Relaxed structures from a DFT study of interstitial H in amorphous InGaZnO4 of low density (5.53 g/cm³)

They can include metastable forms and reference structures, such as a clean host or a free molecule. Learned potentials proposed many of the starting structures, and made any amorphous part.

A periodic cell (24 Ga, 24 In, 96 O and 24 Zn atoms), relaxed in r2SCAN:
168
Lattice="13.0894 0 0 0 13.0894 0 0 0 13.0894" pbc="T T T"
In 1.087 0.265 0
Ga 4.005 0.814 0.126
O 8.083 9.485 0.145
O 7.658 2.237 0.172
Zn 3.609 4.117 0.171
O 9.862 6.936 0.229
Ga 9.41 2.555 0.325
In 9.747 10.809 0.301
O 11.61 12.053 0.311
O 9.604 4.388 0.442
In 13.017 10.335 0.51
O 1.738 3.663 0.632
O 4.651 2.45 0.68
Zn 11.53 7.663 0.772
O 4.286 10.454 0.837
O 12.999 6.277 0.943
O 5.363 7.979 1.003
Zn 5.787 11.696 1.079
O 1.495 8.93 1.242
O 2.921 0.026 1.413
Ga 6.373 2.095 1.361
Zn 2.615 11.043 1.442
O 0.078 1.189 1.525
O 11.261 9.502 1.474
Zn 7.248 8.614 1.568
O 10.253 1.841 1.799
O 4.2 5.266 1.926
Ga 1.067 2.661 2.045
In 9.329 5.775 2.014
O 0.828 11.48 2.044
O 9.293 12.031 1.965
O 6.133 0.354 2.092
Ga 5.596 6.46 2.052
O 7.439 6.679 2.144
In 11.234 0.031 2.205
Zn 4.726 9.313 2.442
O 6.594 10.438 2.393
O 12.751 3.738 2.662
O 6.067 3.159 2.87
Zn 4.081 3.462 2.89
Ga 11.107 2.914 3.018
In 12.899 5.784 2.98
O 11.01 6.955 2.981
Zn 1.658 8.675 3.145
Ga 8.102 11.283 3.102
O 2.483 2.351 3.181
Zn 2.736 0.442 3.37
O 3.136 9.932 3.361
O 10.001 4.31 3.459
In 11.154 9.641 3.543
O 1.516 6.804 3.642
O 4.902 7.426 3.63
Zn 3.305 6.164 3.709
O 9.052 9.843 3.726
O 11.657 11.69 3.727
Ga 0.379 11.451 3.792
Ga 5.923 0.17 3.869
O 11.539 1.414 4.038
O 0.299 9.624 4.367
O 4.28 12.73 4.399
O 7.418 12.316 4.532
Ga 6.645 3.189 4.586
O 3.68 4.424 4.609
O 1.637 12.377 4.706
Ga 10.948 6.767 4.885
O 8.316 2.496 4.977
O 12.462 5.752 5.099
O 7.5 7.794 5.096
O 5.928 1.555 5.213
Ga 5.705 8.126 5.164
In 3.521 10.866 5.151
O 10.701 8.556 5.344
Ga 8.857 8.965 5.324
O 6.372 4.763 5.425
O 5.411 9.913 5.446
In 9.514 4.042 5.591
O 9.438 6.069 5.558
Ga 11.41 1.296 5.848
Zn 1.188 6.37 5.789
Zn 2.628 3.399 5.911
Ga 4.597 5.348 6.025
O 3.09 6.623 6.028
In 8.003 0.74 6.055
Ga 0.754 9.566 6.237
O 11.136 3.083 6.317
Zn 6.801 10.924 6.279
O 2.651 1.592 6.363
O 9.97 0.359 6.52
In 4.502 0.744 6.567
In 7.536 6.161 6.559
O 5.511 6.941 6.629
O 2.561 9.584 6.562
O 0.287 7.893 6.787
O 8.416 10.014 6.759
In 1.354 13.025 6.753
O 1.321 4.561 6.92
O 13.045 11.108 6.911
O 3.38 12.095 6.968
O 12.75 1.073 7.076
O 6.449 12.669 7.071
O 4.161 4.153 7.339
In 12.493 4.105 7.384
O 8.569 4.423 7.547
Zn 3.761 7.654 7.529
O 11.412 5.841 7.901
Ga 12.13 7.508 8.014
O 8.22 7.11 8.246
In 11.422 10.943 8.17
Zn 8.773 8.907 8.297
O 7.979 1.459 8.401
O 10.889 8.861 8.443
O 4.76 9.096 8.447
In 3.402 10.649 8.445
Zn 9.787 0.596 8.471
Zn 2.555 4.668 8.474
O 4.992 1.352 8.642
Ga 6.549 0.347 8.799
O 9.653 11.756 8.806
O 1.418 0.15 8.943
Zn 4.893 3.397 8.996
In 9.59 5.773 8.954
Zn 8.026 3.315 9.093
Zn 12.937 1.357 9.167
O 2.859 6.549 9.152
O 12.662 3.54 9.433
O 1.759 9.954 9.443
O 11.034 1.374 9.661
O 3.045 3.197 9.655
O 13.016 7.35 9.679
O 6.434 4.092 9.842
Zn 1.758 8.111 9.794
In 3.075 1.14 9.866
Ga 5.836 8.737 9.9
O 7.676 9.181 9.972
O 3.747 12.131 9.983
O 6.701 12.136 10.043
O 12.172 10.852 10.112
O 9.567 4.112 10.287
Zn 13.07 5.447 10.369
O 5.395 7.031 10.42
In 8.541 11.098 10.447
In 0.991 11.646 10.434
Ga 11.135 3.119 10.634
In 11.584 8.774 10.609
O 10.222 6.908 10.665
Ga 3.53 6.355 10.932
Ga 6.256 5.475 11.044
Ga 5.167 11.725 11.076
O 0.019 0.41 11.214
O 5.293 9.907 11.235
O 9.941 9.694 11.449
In 11.083 0.108 11.574
O 1.541 5.751 11.599
O 11.8 4.683 11.707
O 7.863 6.058 11.691
O 2.964 7.997 11.677
In 8.606 8.038 11.797
O 2.732 1.058 11.925
O 4.535 5.109 11.87
O 9.242 12.328 11.916
Ga 9.891 5.452 12.002
O 10.64 2.091 12.122
O 12.682 8.589 12.354
O 1.403 11.35 12.462
O 5.33 12.756 12.578
Zn 4.354 8.978 12.672
Zn 0.297 4.626 12.913
In 1.319 7.456 12.906

A periodic cell (24 Ga, 1 H, 24 In, 96 O and 24 Zn atoms, charge +1), relaxed in r2SCAN:
169
Lattice="13.0894 0 0 0 13.0894 0 0 0 13.0894" pbc="T T T"
Ga 9.421 2.45 0.026
In 1.134 0.236 0.095
Ga 4.027 0.802 0.141
O 7.649 2.22 0.076
Zn 3.658 4.096 0.209
O 9.788 6.915 0.242
O 8.008 9.517 0.153
O 9.659 4.298 0.267
In 9.725 10.778 0.337
O 11.611 11.983 0.287
In 13.005 10.293 0.529
O 4.682 2.434 0.676
O 1.814 3.576 0.693
Zn 11.497 7.587 0.825
O 4.279 10.445 0.845
O 13.035 6.211 0.952
O 5.345 7.964 1.024
Zn 5.792 11.667 1.065
Ga 6.415 2.092 1.325
O 1.491 8.933 1.318
O 2.947 0.022 1.442
O 10.403 1.825 1.44
O 11.244 9.466 1.504
Zn 2.603 11.002 1.466
O 0.112 1.145 1.609
Zn 7.242 8.588 1.593
O 4.183 5.244 1.939
In 9.289 5.691 1.943
O 0.812 11.48 2.049
O 9.273 12.041 1.964
In 11.223 0.003 2.128
O 6.149 0.355 2.057
Ga 1.079 2.63 2.11
Ga 5.574 6.441 2.067
O 7.418 6.63 2.108
O 6.566 10.424 2.403
Zn 4.717 9.304 2.457
O 12.727 3.7 2.651
Ga 11.036 2.904 2.783
O 6.092 3.165 2.835
Zn 4.09 3.442 2.902
O 11.013 6.839 2.925
In 12.91 5.736 2.993
Ga 8.073 11.28 3.093
Zn 1.635 8.664 3.226
O 2.487 2.346 3.262
O 9.876 4.206 3.324
Zn 2.723 0.43 3.387
O 3.118 9.921 3.362
O 4.872 7.397 3.645
In 11.133 9.704 3.564
Zn 3.294 6.14 3.748
O 1.502 6.781 3.688
O 9.022 9.815 3.652
O 11.651 11.736 3.734
Ga 5.88 0.184 3.823
Ga 0.371 11.466 3.796
O 11.298 1.405 3.854
O 0.274 9.655 4.41
O 4.265 12.729 4.406
O 7.359 12.317 4.502
Ga 6.629 3.209 4.562
O 3.707 4.4 4.631
O 1.637 12.369 4.72
Ga 10.95 6.771 4.831
O 8.286 2.49 4.977
O 7.469 7.749 5.007
O 12.434 5.72 5.122
In 3.507 10.86 5.142
O 5.885 1.574 5.175
Ga 5.684 8.107 5.172
O 10.661 8.54 5.29
Ga 8.807 8.939 5.258
O 5.371 9.889 5.443
In 9.504 4.032 5.513
O 6.399 4.756 5.457
O 9.444 6.034 5.479
Ga 11.186 1.261 5.631
Zn 1.174 6.35 5.819
Zn 2.615 3.383 5.91
In 7.922 0.729 5.998
Ga 4.624 5.322 6.05
O 3.087 6.574 6.075
O 11.124 3.034 6.203
Zn 6.748 10.956 6.221
Ga 0.727 9.593 6.285
O 9.863 0.296 6.446
O 2.602 1.58 6.42
In 7.58 6.21 6.546
In 4.483 0.768 6.559
O 2.545 9.598 6.557
O 8.339 10.032 6.619
O 5.529 6.926 6.654
O 12.63 0.89 6.753
O 0.283 7.891 6.768
In 1.389 12.951 6.785
O 1.279 4.507 6.949
O 0.005 11.13 7.039
O 3.416 12.094 6.976
O 6.423 12.705 7.071
In 12.428 4.075 7.344
O 4.15 4.127 7.352
H 12.157 0.604 7.573
O 8.62 4.48 7.561
Zn 3.766 7.591 7.572
O 11.557 5.84 8.077
O 8.46 7.315 8.057
Ga 12.191 7.566 8.066
Zn 8.899 9.189 8.272
Zn 9.617 0.251 8.43
In 3.396 10.617 8.407
O 8.033 1.408 8.507
Zn 2.542 4.671 8.472
O 11.034 8.955 8.533
O 4.726 9.058 8.466
In 11.544 11.115 8.454
O 4.975 1.353 8.66
Ga 6.532 0.353 8.818
O 9.447 11.342 8.776
O 1.403 0.18 8.946
In 9.625 5.884 8.911
Zn 4.882 3.402 9.011
O 11.409 0.15 9.107
Zn 8.06 3.334 9.065
O 12.292 3.044 9.215
O 2.83 6.536 9.192
O 1.72 9.986 9.401
Zn 13.018 1.314 9.553
O 3.027 3.214 9.683
O 0.001 7.511 9.737
O 6.451 4.078 9.829
In 3.085 1.159 9.876
Zn 1.867 8.186 9.877
Ga 5.814 8.711 9.909
O 7.646 9.119 10.008
O 3.622 12.088 10.023
O 6.598 12.111 10.033
O 9.572 4.236 10.306
O 5.359 7.002 10.403
O 12.232 10.91 10.438
In 1.159 11.657 10.514
Zn 13.047 5.848 10.617
In 8.386 11.054 10.555
Ga 11.168 3.304 10.666
O 10.221 6.908 10.707
In 11.586 8.819 10.694
Ga 6.204 5.451 11.028
Ga 3.495 6.333 10.976
Ga 5.079 11.704 11.087
O 5.267 9.893 11.234
O 0.072 0.442 11.322
In 11.168 12.887 11.415
O 9.92 9.686 11.512
O 10.486 1.903 11.633
O 12.08 4.598 11.635
O 1.636 5.771 11.701
O 7.781 6.096 11.695
O 2.959 8.023 11.692
In 8.558 8.082 11.809
O 2.749 1.017 11.935
O 4.535 5.09 11.887
Ga 9.618 5.492 11.946
O 9.239 12.301 11.915
O 12.678 8.502 12.429
O 1.445 11.322 12.538
O 5.325 12.731 12.574
Zn 4.371 8.969 12.693
Zn 0.443 4.558 12.946
In 1.368 7.453 13.017

A periodic cell (24 Ga, 1 H, 24 In, 96 O and 24 Zn atoms, charge +1), relaxed in HSE06:
169
Lattice="13.0894 0 0 0 13.0894 0 0 0 13.0894" pbc="T T T"
Ga 9.419 2.447 0.036
In 1.137 0.238 0.079
Ga 4.021 0.798 0.121
O 7.657 2.204 0.108
Zn 3.683 4.095 0.218
O 9.783 6.899 0.232
O 8.043 9.489 0.155
O 9.635 4.296 0.254
In 9.72 10.779 0.324
O 11.594 11.978 0.286
In 12.989 10.302 0.54
O 4.693 2.421 0.646
O 1.826 3.577 0.683
Zn 11.481 7.585 0.842
O 4.27 10.446 0.85
O 13.053 6.228 0.96
O 5.347 7.967 1.046
Zn 5.773 11.675 1.063
Ga 6.402 2.08 1.331
O 1.472 8.95 1.317
O 2.942 0.02 1.422
O 10.417 1.829 1.441
O 11.242 9.471 1.52
Zn 2.587 10.999 1.452
O 0.119 1.149 1.58
Zn 7.243 8.578 1.581
In 9.283 5.668 1.929
O 4.202 5.239 1.951
O 9.278 12.033 1.951
In 11.22 0.009 2.116
O 6.137 0.348 2.064
Ga 1.085 2.63 2.09
Ga 5.58 6.444 2.083
O 7.422 6.609 2.103
O 0.802 11.483 2.051
O 6.572 10.426 2.389
Zn 4.717 9.317 2.459
O 12.738 3.708 2.635
Ga 11.052 2.908 2.781
O 6.073 3.131 2.854
Zn 4.08 3.454 2.932
O 11.001 6.787 2.89
In 12.924 5.738 2.988
Ga 8.066 11.291 3.076
O 2.484 2.338 3.24
Zn 1.62 8.679 3.227
O 9.869 4.187 3.316
Zn 2.72 0.426 3.377
O 3.119 9.919 3.373
In 11.112 9.748 3.563
O 1.509 6.789 3.679
O 4.885 7.387 3.661
O 9.015 9.848 3.669
O 11.653 11.756 3.719
Ga 5.87 0.184 3.826
Zn 3.298 6.149 3.769
Ga 0.37 11.475 3.795
O 11.311 1.411 3.851
O 0.26 9.674 4.414
O 4.26 12.721 4.403
O 7.359 12.327 4.486
Ga 6.62 3.201 4.574
O 3.692 4.402 4.654
O 1.627 12.374 4.726
Ga 10.936 6.76 4.789
O 8.274 2.5 5.002
O 7.474 7.74 5.014
O 12.44 5.752 5.091
In 3.51 10.856 5.143
O 5.883 1.562 5.183
Ga 5.691 8.1 5.183
O 10.65 8.528 5.235
Ga 8.805 8.937 5.247
O 5.37 9.88 5.449
In 9.519 4.018 5.509
O 6.39 4.744 5.471
O 9.452 6.013 5.47
Ga 11.207 1.274 5.626
Zn 1.17 6.369 5.825
In 7.928 0.717 5.972
Zn 2.612 3.391 5.961
Ga 4.622 5.321 6.059
O 3.092 6.579 6.092
O 11.158 3.052 6.187
Zn 6.751 10.945 6.23
Ga 0.713 9.609 6.284
O 9.865 0.333 6.434
O 2.617 1.571 6.425
In 7.592 6.194 6.535
In 4.489 0.757 6.56
O 2.523 9.639 6.552
O 8.334 10.005 6.621
O 5.542 6.915 6.657
O 12.632 0.872 6.756
O 0.277 7.91 6.779
In 1.399 12.952 6.785
O 1.26 4.511 6.981
O 3.424 12.095 6.973
O 13.081 11.133 7.056
O 6.45 12.708 7.063
O 4.14 4.143 7.368
In 12.422 4.068 7.384
H 12.155 0.575 7.563
O 8.639 4.476 7.559
Zn 3.798 7.553 7.615
O 11.565 5.841 8.089
O 8.46 7.282 8.053
Ga 12.192 7.57 8.075
Zn 8.899 9.155 8.267
Zn 9.622 0.257 8.416
In 3.391 10.621 8.399
O 8.04 1.409 8.53
Zn 2.542 4.669 8.497
O 11.03 8.95 8.536
O 4.721 9.069 8.477
In 11.535 11.111 8.459
O 4.986 1.341 8.645
Ga 6.546 0.353 8.81
O 9.453 11.348 8.758
O 1.409 0.167 8.949
In 9.634 5.876 8.907
Zn 4.88 3.382 9.013
O 11.406 0.138 9.113
Zn 8.057 3.339 9.065
O 12.278 3.034 9.228
O 2.831 6.541 9.215
O 1.747 10 9.427
Zn 13.009 1.296 9.547
O 3.029 3.179 9.675
O 13.081 7.527 9.747
O 6.444 4.09 9.823
In 3.092 1.135 9.867
Zn 1.86 8.196 9.902
Ga 5.816 8.724 9.913
O 7.65 9.122 10.002
O 3.661 12.094 9.995
O 6.622 12.117 10.028
O 9.579 4.243 10.309
O 5.353 7.02 10.408
O 12.23 10.896 10.423
In 8.403 11.051 10.527
In 1.133 11.652 10.513
Zn 13.031 5.868 10.639
Ga 11.168 3.307 10.685
O 10.214 6.903 10.7
In 11.583 8.825 10.696
Ga 6.196 5.464 11.015
Ga 3.491 6.353 10.996
Ga 5.101 11.71 11.069
O 5.285 9.903 11.239
O 0.059 0.427 11.32
In 11.16 12.899 11.42
O 9.918 9.684 11.498
O 10.483 1.905 11.642
O 12.094 4.588 11.639
O 1.625 5.807 11.708
O 7.771 6.111 11.682
O 2.956 8.031 11.715
In 8.574 8.08 11.798
O 2.743 0.998 11.917
O 4.533 5.105 11.882
Ga 9.592 5.493 11.938
O 9.249 12.281 11.893
O 12.662 8.518 12.436
O 1.414 11.329 12.533
O 5.317 12.728 12.561
Zn 4.386 8.978 12.697
Zn 0.461 4.579 12.952
In 1.349 7.481 13.02

A periodic cell (24 Ga, 1 H, 24 In, 96 O and 24 Zn atoms, charge +1), relaxed in r2SCAN:
169
Lattice="13.0894 0 0 0 13.0894 0 0 0 13.0894" pbc="T T T"
In 1.189 0.287 0.039
O 7.683 2.268 0.106
Ga 9.457 2.465 0.108
O 8.003 9.552 0.118
Ga 4.077 0.86 0.161
Zn 3.669 4.114 0.262
O 9.722 4.322 0.298
O 9.733 6.933 0.262
O 11.521 11.94 0.26
In 9.791 10.636 0.446
In 13.036 10.304 0.508
O 1.809 3.625 0.74
Zn 11.485 7.565 0.712
O 4.725 2.469 0.781
O 13 6.197 0.871
O 4.28 10.46 0.869
O 5.346 7.969 1.01
Zn 5.785 11.698 1.101
O 1.44 8.896 1.298
O 2.956 0.062 1.417
Ga 6.485 2.114 1.393
O 11.289 9.408 1.523
Zn 2.63 11.068 1.49
O 0.111 1.15 1.577
O 10.376 1.845 1.568
Zn 7.228 8.603 1.557
O 9.257 12.043 1.901
O 4.208 5.248 1.951
In 9.273 5.651 1.975
O 0.825 11.489 2.013
In 11.235 0.033 2.137
O 6.244 0.363 2.085
Ga 1.071 2.629 2.13
Ga 5.597 6.444 2.055
O 7.433 6.65 2.098
O 6.584 10.417 2.406
Zn 4.719 9.3 2.465
O 12.721 3.682 2.753
Ga 11.022 2.889 2.943
O 6.229 3.234 2.87
Zn 4.179 3.422 2.916
In 12.933 5.729 2.918
O 10.999 6.723 2.919
Ga 8.084 11.296 3.082
Zn 1.609 8.658 3.202
O 2.511 2.371 3.258
O 3.098 9.872 3.347
Zn 2.812 0.464 3.39
O 9.767 4.137 3.423
O 4.909 7.398 3.633
In 11.182 9.691 3.587
O 9.065 9.831 3.61
Zn 3.323 6.147 3.724
O 1.496 6.764 3.689
O 11.663 11.734 3.668
Ga 0.387 11.492 3.76
Ga 5.926 0.175 3.858
O 11.317 1.399 3.992
O 4.31 12.56 4.21
O 0.25 9.678 4.381
O 7.422 12.314 4.534
Ga 6.613 3.102 4.647
O 3.78 4.434 4.617
O 1.671 12.375 4.664
Ga 10.884 6.695 4.798
O 5.595 1.617 5.019
O 7.512 7.709 4.995
O 12.428 5.704 5.118
In 3.505 10.845 5.113
O 8.18 2.256 5.238
Ga 5.719 8.077 5.167
O 10.637 8.472 5.247
Ga 8.803 8.955 5.212
O 6.494 4.691 5.52
O 5.358 9.843 5.46
In 9.33 3.897 5.606
O 9.504 5.907 5.613
Ga 11.403 1.209 5.805
Zn 2.645 3.396 5.833
Zn 1.28 6.496 5.789
Ga 4.695 5.317 6.047
O 3.188 6.654 6.033
In 8.299 0.403 6.179
Zn 6.69 10.951 6.226
O 2.688 1.613 6.344
Ga 0.657 9.69 6.29
O 10.981 2.991 6.399
O 2.47 9.693 6.546
O 8.33 10.07 6.547
O 10.234 13.061 6.508
In 4.537 0.818 6.61
In 7.625 6.229 6.6
O 5.595 6.913 6.672
O 0.254 7.947 6.705
In 1.418 13.029 6.684
O 12.912 1.231 6.802
In 12.411 4.37 6.842
O 1.327 4.597 6.828
O 12.989 11.246 6.944
O 3.487 12.127 6.924
O 6.5 12.755 7.068
O 4.161 4.167 7.357
Zn 3.832 7.581 7.603
O 8.58 4.492 7.677
Ga 12.147 7.664 8.011
O 11.615 5.887 8.084
O 8.548 7.367 8.057
Zn 8.918 9.263 8.236
In 11.291 11.445 8.203
H 11.187 2.754 8.385
Zn 2.515 4.706 8.409
In 3.362 10.675 8.381
O 4.699 9.1 8.481
O 11.017 9.063 8.459
O 4.934 1.369 8.694
O 7.989 1.426 8.684
Zn 12.831 1.2 8.832
O 9.263 11.297 8.774
O 1.408 0.194 8.865
Ga 6.477 0.357 8.85
In 9.672 5.89 8.927
O 11.898 3.013 9.005
Zn 4.828 3.421 9.033
O 2.803 6.571 9.15
O 11.195 0.275 9.233
Zn 7.987 3.364 9.162
O 1.691 10.028 9.366
Zn 9.304 0.283 9.462
O 2.952 3.266 9.643
O 13.054 7.62 9.688
Zn 1.858 8.232 9.822
In 2.973 1.216 9.888
O 6.374 4.078 9.903
Ga 5.755 8.728 9.946
O 3.55 12.127 10.04
O 6.506 12.069 10.019
O 7.598 9.061 10.066
O 12.171 11.065 10.235
O 9.54 4.24 10.384
O 5.301 7.002 10.382
In 1.11 11.721 10.445
Zn 12.986 5.935 10.5
In 11.617 9.047 10.572
In 8.284 10.978 10.622
Ga 11.127 3.284 10.727
O 10.186 6.896 10.738
Ga 3.441 6.351 10.953
Ga 6.136 5.473 11.067
Ga 4.998 11.728 11.105
O 0.173 0.485 11.283
O 5.226 9.918 11.265
O 12.263 4.503 11.445
O 9.218 12.637 11.355
In 11.308 12.902 11.418
O 9.929 9.768 11.548
O 1.597 5.824 11.62
O 2.934 8.057 11.664
O 10.557 1.924 11.766
O 7.704 6.108 11.758
In 8.582 8.082 11.79
O 4.467 5.122 11.909
O 2.819 1.151 11.959
Ga 9.506 5.492 11.968
O 12.627 8.566 12.351
O 1.427 11.339 12.487
O 5.327 12.744 12.591
Zn 4.324 8.983 12.712
Zn 0.525 4.544 12.823
In 1.313 7.483 12.939

A periodic cell (24 Ga, 1 H, 24 In, 96 O and 24 Zn atoms, charge +1), relaxed in HSE06:
169
Lattice="13.0894 0 0 0 13.0894 0 0 0 13.0894" pbc="T T T"
In 1.09 0.292 0.031
Ga 3.994 0.84 0.111
O 7.658 2.29 0.15
Ga 9.426 2.466 0.132
Zn 3.681 4.125 0.222
O 9.751 6.917 0.243
O 8.04 9.521 0.157
O 9.703 4.319 0.266
In 9.728 10.798 0.329
O 11.594 12 0.315
In 12.989 10.313 0.53
O 4.679 2.45 0.667
O 1.829 3.611 0.744
Zn 11.467 7.598 0.793
O 13.026 6.188 0.899
O 4.258 10.467 0.859
O 5.354 7.988 1.036
Zn 5.763 11.699 1.052
Ga 6.388 2.103 1.346
O 1.444 8.918 1.306
O 2.905 0.067 1.402
Zn 2.576 11.069 1.387
O 11.239 9.469 1.512
O 0.103 1.17 1.593
O 10.388 1.863 1.567
Zn 7.245 8.6 1.578
O 4.2 5.273 1.937
In 9.288 5.663 1.933
O 9.286 12.053 1.964
O 6.149 0.367 2.058
Ga 1.074 2.637 2.128
Ga 5.598 6.462 2.065
O 7.436 6.619 2.094
O 0.803 11.466 2.05
In 11.224 0.038 2.159
O 6.562 10.446 2.379
Zn 4.711 9.337 2.458
O 12.746 3.703 2.759
Ga 11.045 2.913 2.922
O 6.065 3.17 2.854
Zn 4.076 3.466 2.908
In 12.948 5.744 2.928
O 11.026 6.761 2.88
Ga 8.062 11.297 3.06
Zn 1.608 8.702 3.208
O 2.488 2.358 3.268
Zn 2.731 0.436 3.366
O 9.861 4.226 3.391
O 3.119 9.893 3.382
In 11.113 9.768 3.549
O 9.009 9.845 3.64
Zn 3.332 6.167 3.714
O 1.508 6.786 3.693
O 4.924 7.391 3.65
O 11.656 11.77 3.727
Ga 5.864 0.175 3.816
Ga 0.372 11.478 3.788
O 11.31 1.436 3.996
O 0.243 9.676 4.4
O 4.259 12.686 4.35
O 7.354 12.317 4.477
Ga 6.582 3.196 4.581
O 3.754 4.45 4.633
Ga 10.89 6.754 4.749
O 1.638 12.377 4.695
O 8.238 2.464 4.969
O 7.509 7.705 5.005
O 12.426 5.754 5.089
In 3.51 10.849 5.138
O 5.859 1.552 5.16
Ga 5.721 8.091 5.181
O 10.64 8.52 5.196
Ga 8.798 8.95 5.224
O 6.448 4.743 5.496
O 5.373 9.865 5.452
In 9.409 3.977 5.574
O 9.531 5.977 5.612
Ga 11.331 1.262 5.801
Zn 1.325 6.529 5.778
In 7.97 0.673 5.927
Zn 2.673 3.408 5.9
O 3.219 6.687 6.048
Ga 4.678 5.358 6.052
Ga 0.679 9.656 6.28
Zn 6.723 10.946 6.257
O 2.678 1.61 6.384
O 11.044 3.068 6.391
O 9.885 0.341 6.492
In 4.513 0.766 6.579
In 7.624 6.227 6.595
O 2.485 9.679 6.557
O 8.309 9.997 6.597
O 5.61 6.936 6.692
O 0.278 7.923 6.736
In 1.389 13.025 6.707
O 12.783 1.066 6.846
In 12.445 4.452 6.783
O 1.344 4.626 6.848
O 3.432 12.117 6.938
O 13.003 11.156 7.02
O 6.479 12.729 7.071
O 4.16 4.193 7.356
O 8.609 4.481 7.625
Zn 3.861 7.592 7.641
O 11.638 5.854 8.099
O 8.518 7.299 8.102
Ga 12.218 7.606 8.066
Zn 8.893 9.191 8.271
Zn 9.523 0.189 8.431
H 11.227 2.791 8.366
Zn 2.544 4.712 8.443
In 3.357 10.683 8.398
O 11.042 8.95 8.526
O 4.714 9.136 8.488
In 11.5 11.123 8.46
O 8.022 1.428 8.604
O 4.963 1.363 8.654
O 9.387 11.255 8.743
Ga 6.523 0.381 8.83
O 1.404 0.148 8.896
Zn 12.793 1.105 8.898
In 9.693 5.86 8.916
Zn 4.853 3.392 9.007
O 11.894 2.906 9.063
Zn 8.018 3.343 9.128
O 2.826 6.578 9.186
O 11.213 0.058 9.276
O 1.732 10.044 9.429
O 2.982 3.226 9.63
O 0.013 7.544 9.737
O 6.404 4.103 9.848
In 2.988 1.184 9.857
Zn 1.869 8.248 9.897
Ga 5.79 8.767 9.934
O 7.621 9.13 10.037
O 3.635 12.148 9.996
O 6.603 12.129 10.034
O 9.556 4.242 10.364
O 5.33 7.045 10.389
O 12.231 10.861 10.408
Zn 13.084 5.838 10.528
In 1.089 11.699 10.512
In 8.384 11.058 10.555
Ga 11.107 3.252 10.748
O 10.228 6.872 10.723
In 11.581 8.826 10.684
Ga 6.163 5.492 11.014
Ga 3.475 6.377 10.976
Ga 5.069 11.75 11.066
O 0.065 0.422 11.275
O 5.251 9.941 11.255
In 11.17 12.925 11.447
O 12.296 4.424 11.454
O 9.918 9.676 11.502
O 1.642 5.817 11.678
O 7.728 6.137 11.708
O 2.942 8.054 11.704
O 10.47 1.897 11.759
In 8.557 8.105 11.802
O 2.722 1.084 11.916
O 4.511 5.135 11.882
O 9.243 12.279 11.914
Ga 9.517 5.508 11.95
O 12.646 8.521 12.431
O 1.421 11.349 12.542
O 5.289 12.763 12.564
Zn 4.361 8.999 12.704
Zn 0.519 4.548 12.874
In 1.327 7.477 12.987
